Relaxed structures from a DFT study of interstitial Ni at the As core of the 30° Shockley partial in GaAs (F-43m)

They can include metastable forms and reference structures, such as a clean host or a free molecule. Learned potentials proposed many of the starting structures, and made any amorphous part.

The host after the guest has left (288 As and 288 Ga atoms), relaxed in r2SCAN:
576
Lattice="21.4436 -19.6645 0.9696 20.3312 19.6645 -0.8532 0 0 16.0337" pbc="T T T"
As 12.515 9.433 -0.36
Ga 28.73 10.222 -0.294
As 17.19 6.125 -0.188
As 24.155 6.115 -0.155
Ga 19.514 6.931 -0.155
Ga 26.463 6.93 -0.208
As 19.491 9.386 -0.164
As 26.432 9.382 -0.212
Ga 14.847 10.23 -0.234
Ga 21.808 10.196 -0.157
As 14.87 12.688 -0.205
Ga 24.219 3.663 -0.103
As 21.81 12.652 -0.117
Ga 17.202 13.493 -0.13
Ga 24.12 13.462 -0.145
As 24.141 15.917 -0.057
As 17.267 15.948 -0.042
Ga 19.6 16.778 -0.012
Ga 12.904 -2.868 0.211
Ga 26.862 -2.861 0.232
As 29.303 -6.934 0.401
Ga 10.68 -6.182 0.42
As 10.638 -3.735 0.384
As 31.651 -3.582 0.393
Ga 31.632 -6.063 0.495
As 8.386 -7.008 0.587
Ga 6.097 -2.904 0.75
Ga 34.011 -2.806 0.862
Ga 3.958 0.458 1.012
As 6.175 -0.454 1.06
As 41.249 -0.423 1.115
Ga 38.955 0.413 1.167
As 34.179 -0.366 1.282
As 4.264 2.898 1.25
Ga 6.629 3.715 1.376
As 6.658 6.165 1.417
Ga 34.499 3.747 1.503
As 34.535 6.189 1.527
Ga 9.004 6.95 1.572
Ga 11.341 10.267 1.62
As 11.438 2.855 1.71
As 32.202 2.987 1.672
As 13.701 6.15 1.725
Ga 29.916 6.99 1.665
As 29.896 9.43 1.683
Ga 13.749 3.697 1.806
Ga 27.684 3.672 1.846
As 27.629 6.128 1.786
Ga 22.994 6.925 1.849
Ga 16.028 6.954 1.805
As 16.011 9.409 1.785
As 22.965 9.379 1.842
Ga 18.335 10.214 1.839
Ga 25.275 10.191 1.803
As 25.266 12.642 1.84
As 25.385 2.85 1.904
As 18.419 2.853 1.896
Ga 20.738 3.66 1.91
As 20.679 6.114 1.857
As 18.348 12.671 1.877
Ga 20.667 13.485 1.898
As 9.407 -0.436 2.048
As 16.179 -0.41 2.018
As 23.214 -0.426 2.033
As 30.051 -0.409 1.951
Ga 11.651 0.426 2.046
Ga 18.507 0.402 2.014
Ga 25.517 0.397 2.001
As 20.715 15.942 1.988
Ga 23.027 16.779 1.971
As 18.749 -16.788 2.213
Ga 21.063 -15.959 2.19
Ga 21.102 -6.141 2.246
As 14.063 -3.678 2.23
As 21.037 -3.688 2.17
Ga 16.364 -2.859 2.168
Ga 23.352 -2.876 2.18
As 21.123 -13.504 2.258
Ga 16.507 -12.668 2.307
Ga 23.445 -12.689 2.276
As 16.507 -10.218 2.319
As 23.462 -10.232 2.293
Ga 18.816 -9.405 2.282
Ga 25.788 -9.421 2.34
As 18.789 -6.953 2.253
As 25.776 -6.963 2.305
Ga 14.135 -6.135 2.307
As 28.057 -3.679 2.28
Ga 30.379 -2.821 2.319
Ga 11.867 -9.407 2.431
As 11.832 -6.951 2.429
Ga 28.1 -6.134 2.377
Ga 9.478 -2.873 2.376
Ga 32.182 0.648 2.376
As 30.462 -10.242 2.493
As 32.804 -6.923 2.536
Ga 7.237 -6.211 2.616
As 7.238 -3.77 2.687
Ga 35.147 -6.143 2.759
As 35.203 -3.687 2.845
Ga 37.56 -2.886 2.942
As 2.847 -0.419 3.008
Ga 0.565 0.421 3.058
Ga 7.387 0.414 3.098
As 37.809 -0.434 3.155
Ga 35.524 0.368 3.246
As 7.766 2.849 3.389
As 35.631 2.857 3.457
Ga 33.384 6.998 3.544
Ga 10.155 3.597 3.639
As 10.167 6.084 3.61
Ga 31.094 3.839 3.684
As 31.061 6.253 3.67
Ga 12.497 6.941 3.703
As 12.502 9.415 3.652
Ga 28.743 10.21 3.709
As 14.934 2.859 3.838
As 28.848 2.857 3.837
As 17.197 6.127 3.823
As 24.162 6.115 3.85
Ga 26.469 6.937 3.796
As 19.495 9.39 3.844
As 26.438 9.387 3.794
Ga 14.835 10.225 3.777
As 14.855 12.687 3.808
As 21.913 2.846 3.923
Ga 17.255 3.673 3.888
Ga 24.219 3.661 3.902
Ga 19.518 6.935 3.856
Ga 21.812 10.201 3.851
As 21.817 12.657 3.889
Ga 17.187 13.49 3.885
Ga 24.128 13.474 3.861
As 24.163 15.932 3.945
As 19.73 -0.42 4.014
As 26.63 -0.425 4.048
Ga 15.049 0.409 4.043
Ga 22.036 0.394 4.016
Ga 28.918 0.377 3.975
As 17.241 15.946 3.982
Ga 19.567 16.776 4.006
As 12.735 -0.426 4.118
As 22.199 -16.781 4.193
Ga 17.592 -15.963 4.234
Ga 24.528 -15.947 4.217
As 17.555 -3.685 4.168
As 24.532 -3.696 4.209
Ga 12.92 -2.875 4.248
Ga 19.861 -2.87 4.156
Ga 26.85 -2.868 4.247
As 17.651 -13.504 4.295
As 24.598 -13.492 4.292
Ga 19.962 -12.684 4.268
As 19.973 -10.227 4.286
Ga 15.349 -9.405 4.328
Ga 22.291 -9.414 4.291
As 15.317 -6.955 4.296
As 22.27 -6.959 4.261
Ga 17.622 -6.138 4.251
Ga 24.591 -6.149 4.292
Ga 26.928 -12.67 4.371
As 13.047 -10.226 4.402
As 26.96 -10.212 4.37
As 29.306 -6.924 4.411
Ga 10.668 -6.126 4.444
As 10.614 -3.648 4.423
As 31.67 -3.576 4.4
Ga 29.295 -9.395 4.469
Ga 31.638 -6.058 4.502
As 8.393 -7.01 4.593
Ga 6.145 -2.931 4.741
Ga 34.053 -2.839 4.857
Ga 32.268 0.645 4.862
As 6.282 -0.472 5.024
Ga 4.016 0.427 5.025
As 41.166 -0.423 5.154
Ga 38.88 0.417 5.215
As 4.242 2.883 5.249
As 34.399 -0.427 5.28
Ga 6.585 3.713 5.352
As 6.647 6.165 5.417
Ga 34.522 3.753 5.48
As 34.543 6.194 5.529
As 32.239 2.971 5.635
Ga 8.994 6.945 5.574
Ga 11.336 10.267 5.628
As 11.39 2.794 5.713
As 13.684 6.12 5.732
Ga 29.912 6.987 5.7
As 29.901 9.42 5.697
Ga 13.727 3.656 5.805
Ga 27.674 3.673 5.823
As 27.623 6.128 5.793
Ga 16.016 6.938 5.81
As 16.004 9.397 5.79
As 22.966 9.378 5.849
Ga 18.331 10.206 5.845
Ga 25.275 10.184 5.81
As 25.262 12.633 5.847
As 30.248 -0.351 5.945
As 25.376 2.847 5.912
As 18.444 2.855 5.904
Ga 20.753 3.666 5.919
As 20.688 6.118 5.864
Ga 23 6.926 5.855
As 18.347 12.662 5.882
Ga 20.666 13.48 5.902
As 16.308 -0.421 6.011
Ga 18.595 0.405 6.012
Ga 25.475 0.394 6.034
As 20.715 15.936 5.986
Ga 23.026 16.772 5.97
As 23.181 -0.43 6.052
As 18.727 -16.784 6.228
Ga 21.043 -15.953 6.204
As 14.116 -3.713 6.225
As 21.031 -3.69 6.179
Ga 16.406 -2.873 6.17
Ga 23.345 -2.88 6.191
Ga 11.625 0.379 6.188
As 21.112 -13.498 6.271
Ga 16.514 -12.666 6.313
Ga 23.431 -12.674 6.292
As 16.508 -10.216 6.328
As 23.458 -10.219 6.306
Ga 18.817 -9.406 6.293
As 18.785 -6.952 6.263
As 25.78 -6.945 6.318
Ga 14.162 -6.164 6.309
Ga 21.099 -6.143 6.257
As 28.078 -3.656 6.285
Ga 30.406 -2.782 6.318
Ga 11.882 -9.449 6.414
Ga 25.783 -9.402 6.36
As 11.868 -7.008 6.388
Ga 28.109 -6.116 6.386
As 30.458 -10.246 6.499
As 32.798 -6.923 6.548
Ga 7.235 -6.238 6.622
Ga 9.528 -3.021 6.557
As 7.236 -3.801 6.706
Ga 35.139 -6.141 6.779
As 35.187 -3.683 6.883
Ga 37.538 -2.873 6.967
As 2.834 -0.425 6.992
Ga 0.564 0.423 7.039
Ga 7.352 0.437 7.022
As 9.525 -0.629 7.188
As 37.734 -0.414 7.224
Ga 35.432 0.448 7.344
As 7.766 2.855 7.351
As 35.613 2.908 7.482
Ga 10.159 3.609 7.638
As 10.164 6.089 7.611
Ga 33.381 6.984 7.554
Ga 31.093 3.718 7.673
As 31.079 6.169 7.671
Ga 12.497 6.941 7.706
As 12.502 9.414 7.657
Ga 28.736 10.19 7.712
As 14.955 2.855 7.835
As 28.818 2.878 7.836
As 17.203 6.133 7.827
Ga 26.463 6.923 7.807
As 26.433 9.372 7.802
Ga 14.838 10.22 7.783
As 14.864 12.68 7.813
Ga 28.997 0.435 7.909
As 21.916 2.844 7.937
Ga 17.267 3.682 7.887
Ga 24.221 3.661 7.914
As 24.156 6.112 7.861
Ga 19.523 6.938 7.861
As 19.495 9.391 7.852
Ga 21.812 10.199 7.858
As 21.812 12.654 7.897
Ga 17.196 13.489 7.889
Ga 24.124 13.462 7.866
As 24.148 15.917 7.945
As 26.693 -0.414 8.025
Ga 15.221 0.415 8.017
Ga 22.028 0.392 8.046
As 17.262 15.946 7.981
Ga 19.593 16.777 8.013
As 12.981 -0.464 8.061
As 19.729 -0.421 8.053
As 22.195 -16.782 8.196
Ga 24.521 -15.949 8.22
As 17.56 -3.689 8.191
As 24.537 -3.69 8.219
Ga 12.994 -2.926 8.246
Ga 19.864 -2.872 8.172
Ga 26.858 -2.86 8.249
Ga 17.594 -15.956 8.256
As 17.648 -13.498 8.312
As 24.595 -13.496 8.296
Ga 19.962 -12.683 8.287
As 19.974 -10.226 8.3
Ga 15.344 -9.417 8.342
Ga 22.292 -9.413 8.309
As 15.317 -6.966 8.316
As 22.272 -6.957 8.274
Ga 17.622 -6.143 8.266
Ga 24.594 -6.145 8.307
Ga 26.926 -12.682 8.38
As 13.037 -10.234 8.418
As 26.958 -10.222 8.38
As 29.3 -6.927 8.42
Ga 10.741 -6.325 8.442
As 10.77 -3.916 8.416
As 31.65 -3.579 8.412
Ga 29.291 -9.399 8.475
Ga 31.63 -6.06 8.513
As 8.411 -7.048 8.583
Ga 6.113 -2.929 8.725
Ga 34.009 -2.803 8.881
As 6.15 -0.457 8.909
Ga 3.928 0.439 9.031
As 41.256 -0.427 9.177
Ga 38.959 0.413 9.214
As 4.242 2.881 9.249
As 34.178 -0.363 9.302
Ga 6.602 3.681 9.352
As 6.653 6.139 9.423
Ga 34.498 3.75 9.525
As 34.532 6.193 9.55
Ga 8.993 6.943 9.578
Ga 11.337 10.262 9.634
As 9.631 -0.658 9.699
As 11.438 2.817 9.689
As 32.2 2.99 9.691
As 13.699 6.137 9.732
Ga 29.915 6.981 9.683
As 29.899 9.417 9.7
Ga 13.752 3.681 9.797
As 27.627 6.122 9.803
Ga 16.027 6.949 9.816
As 16.01 9.406 9.8
Ga 25.276 10.183 9.816
As 25.272 12.633 9.847
As 25.383 2.848 9.923
As 18.436 2.854 9.915
Ga 20.748 3.665 9.928
Ga 27.683 3.668 9.864
As 20.685 6.117 9.873
Ga 22.997 6.925 9.866
As 22.966 9.377 9.857
Ga 18.336 10.214 9.854
As 18.352 12.671 9.894
Ga 20.673 13.485 9.913
As 30.046 -0.409 9.968
Ga 11.796 0.396 9.986
Ga 25.514 0.396 10.021
As 20.73 15.944 10.004
Ga 23.051 16.765 9.982
As 16.291 -0.419 10.073
As 23.211 -0.425 10.057
Ga 18.583 0.405 10.055
As 18.747 -16.787 10.24
Ga 21.061 -15.961 10.22
As 21.037 -3.688 10.192
Ga 16.41 -2.873 10.196
Ga 23.351 -2.875 10.201
As 21.121 -13.505 10.286
Ga 16.505 -12.668 10.329
Ga 23.444 -12.694 10.311
As 16.504 -10.218 10.342
As 23.46 -10.236 10.321
Ga 18.814 -9.406 10.304
As 18.787 -6.953 10.276
As 25.773 -6.968 10.333
Ga 14.163 -6.169 10.332
Ga 21.1 -6.141 10.268
As 14.122 -3.716 10.268
As 28.052 -3.679 10.298
Ga 30.375 -2.82 10.336
Ga 25.787 -9.429 10.38
Ga 28.096 -6.134 10.398
Ga 9.582 -3.052 10.353
Ga 32.177 0.65 10.394
As 30.457 -10.248 10.504
Ga 11.887 -9.467 10.455
As 11.877 -7.033 10.459
As 32.801 -6.927 10.552
Ga 7.255 -6.262 10.598
As 7.287 -3.832 10.631
Ga 7.593 0.374 10.697
Ga 35.144 -6.146 10.776
As 35.2 -3.689 10.864
Ga 37.557 -2.889 10.964
As 2.953 -0.442 11.082
Ga 0.628 0.412 11.115
As 37.801 -0.436 11.185
Ga 35.517 0.37 11.271
As 7.836 2.78 11.317
As 35.629 2.859 11.48
Ga 10.185 3.614 11.616
As 10.175 6.093 11.605
Ga 33.383 6.995 11.576
Ga 31.091 3.842 11.705
As 31.057 6.256 11.693
Ga 12.504 6.944 11.709
As 12.505 9.416 11.664
Ga 28.74 10.204 11.726
As 14.93 2.861 11.845
As 17.197 6.128 11.836
Ga 26.468 6.933 11.813
As 26.435 9.382 11.81
Ga 14.838 10.226 11.792
As 14.858 12.688 11.824
As 21.914 2.846 11.945
As 28.847 2.857 11.856
Ga 17.256 3.675 11.898
Ga 24.219 3.66 11.921
As 24.161 6.113 11.868
Ga 19.519 6.936 11.87
As 19.498 9.391 11.859
Ga 21.816 10.202 11.866
As 21.828 12.661 11.902
Ga 17.192 13.489 11.902
Ga 24.144 13.474 11.872
As 24.206 15.937 11.945
Ga 15.089 0.416 12.042
Ga 28.915 0.377 11.993
As 17.251 15.945 11.998
Ga 19.582 16.771 12.023
As 12.785 -0.447 12.065
As 19.744 -0.419 12.07
As 26.627 -0.425 12.068
Ga 22.046 0.396 12.052
As 22.225 -16.789 12.218
Ga 24.562 -15.978 12.244
As 17.566 -3.688 12.209
As 24.53 -3.696 12.231
Ga 19.87 -2.87 12.186
Ga 17.591 -15.962 12.258
As 17.648 -13.503 12.318
As 24.615 -13.52 12.321
Ga 19.959 -12.684 12.292
As 19.971 -10.227 12.308
Ga 22.288 -9.414 12.315
As 15.322 -6.959 12.337
As 22.268 -6.959 12.283
Ga 17.626 -6.14 12.28
Ga 24.589 -6.149 12.315
Ga 12.934 -2.905 12.253
Ga 26.848 -2.869 12.266
Ga 26.958 -12.736 12.415
As 26.971 -10.26 12.399
As 13.047 -10.232 12.448
Ga 15.348 -9.409 12.357
As 29.304 -6.934 12.427
Ga 10.69 -6.197 12.445
As 10.655 -3.745 12.421
As 31.665 -3.581 12.415
Ga 29.294 -9.408 12.486
Ga 31.635 -6.064 12.518
As 8.39 -7.018 12.606
Ga 6.221 -2.99 12.671
As 6.747 -0.579 12.772
Ga 34.047 -2.843 12.873
Ga 32.26 0.646 12.878
Ga 4.237 0.396 13.095
As 41.186 -0.43 13.175
Ga 38.892 0.418 13.233
As 34.386 -0.43 13.297
As 4.329 2.847 13.275
Ga 6.711 3.533 13.403
Ga 34.519 3.753 13.502
As 6.704 6.041 13.452
As 34.541 6.194 13.557
Ga 9.012 6.931 13.589
Ga 11.339 10.263 13.642
As 11.367 2.848 13.71
As 32.237 2.971 13.654
As 13.684 6.127 13.743
Ga 29.909 6.998 13.723
As 29.894 9.435 13.725
Ga 13.723 3.662 13.813
Ga 27.674 3.677 13.842
As 27.622 6.132 13.813
Ga 16.017 6.939 13.824
As 16.007 9.398 13.806
Ga 25.267 10.173 13.827
Ga 11.459 0.408 13.926
As 25.377 2.849 13.932
As 18.428 2.854 13.923
Ga 20.744 3.662 13.937
As 20.68 6.114 13.882
Ga 22.994 6.921 13.872
As 22.959 9.371 13.866
Ga 18.335 10.206 13.861
As 25.248 12.618 13.865
As 18.355 12.664 13.898
Ga 20.677 13.48 13.916
As 9.033 -0.603 14.015
As 30.244 -0.353 13.962
Ga 18.556 0.405 14.049
As 20.739 15.938 13.999
Ga 23.062 16.762 13.981
As 16.25 -0.416 14.056
As 23.186 -0.428 14.082
Ga 25.479 0.396 14.058
As 18.739 -16.785 14.246
Ga 21.059 -15.96 14.224
As 21.034 -3.689 14.206
Ga 16.387 -2.869 14.195
Ga 23.347 -2.877 14.213
As 21.118 -13.504 14.288
Ga 16.511 -12.664 14.335
Ga 23.44 -12.686 14.31
As 23.463 -10.228 14.322
Ga 18.815 -9.404 14.315
As 18.786 -6.952 14.289
As 25.783 -6.956 14.333
Ga 14.147 -6.149 14.337
Ga 21.099 -6.142 14.278
As 14.092 -3.694 14.265
As 28.078 -3.661 14.302
Ga 30.405 -2.785 14.334
As 16.506 -10.215 14.354
Ga 25.791 -9.417 14.374
As 11.849 -6.98 14.443
Ga 28.11 -6.122 14.402
Ga 9.431 -2.991 14.436
As 30.462 -10.258 14.512
Ga 11.873 -9.426 14.455
As 32.798 -6.927 14.562
Ga 7.214 -6.252 14.639
As 7.181 -3.824 14.727
Ga 35.14 -6.143 14.794
As 35.187 -3.685 14.897
Ga 37.54 -2.876 14.98
As 2.926 -0.438 14.991
Ga 0.622 0.423 15.031
As 37.724 -0.416 15.227
Ga 35.425 0.446 15.353
As 7.901 2.801 15.53
As 35.614 2.903 15.497
As 10.199 6.134 15.635
Ga 33.376 6.996 15.578
Ga 10.206 3.674 15.697
Ga 31.093 3.721 15.691
As 31.077 6.174 15.689
Ga 12.521 6.968 15.727
Ga 29.002 0.436 15.927
As 14.913 2.86 15.854
As 28.819 2.88 15.853
Ga 17.242 3.67 15.904
As 12.673 -0.422 16.01
As 26.7 -0.414 16.044
Ga 8.182 0.376 16.027
Ga 15.01 0.408 15.998
As 21.911 2.846 15.954
As 19.707 -0.42 16.075
Ga 22.014 0.394 16.066
As 22.229 -16.785 16.208
Ga 24.564 -15.967 16.242
As 17.544 -3.682 16.214
As 24.542 -3.69 16.234
Ga 19.852 -2.871 16.192
Ga 17.594 -15.958 16.268
As 17.65 -13.5 16.326
As 24.615 -13.509 16.304
Ga 19.962 -12.684 16.298
As 19.977 -10.227 16.313
Ga 22.294 -9.413 16.319
As 15.305 -6.952 16.34
As 22.276 -6.957 16.288
Ga 17.613 -6.136 16.286
Ga 24.597 -6.145 16.317
Ga 26.955 -12.716 16.379
As 13.031 -10.217 16.449
As 26.97 -10.246 16.385
Ga 15.338 -9.405 16.363
Ga 29.296 -9.408 16.489
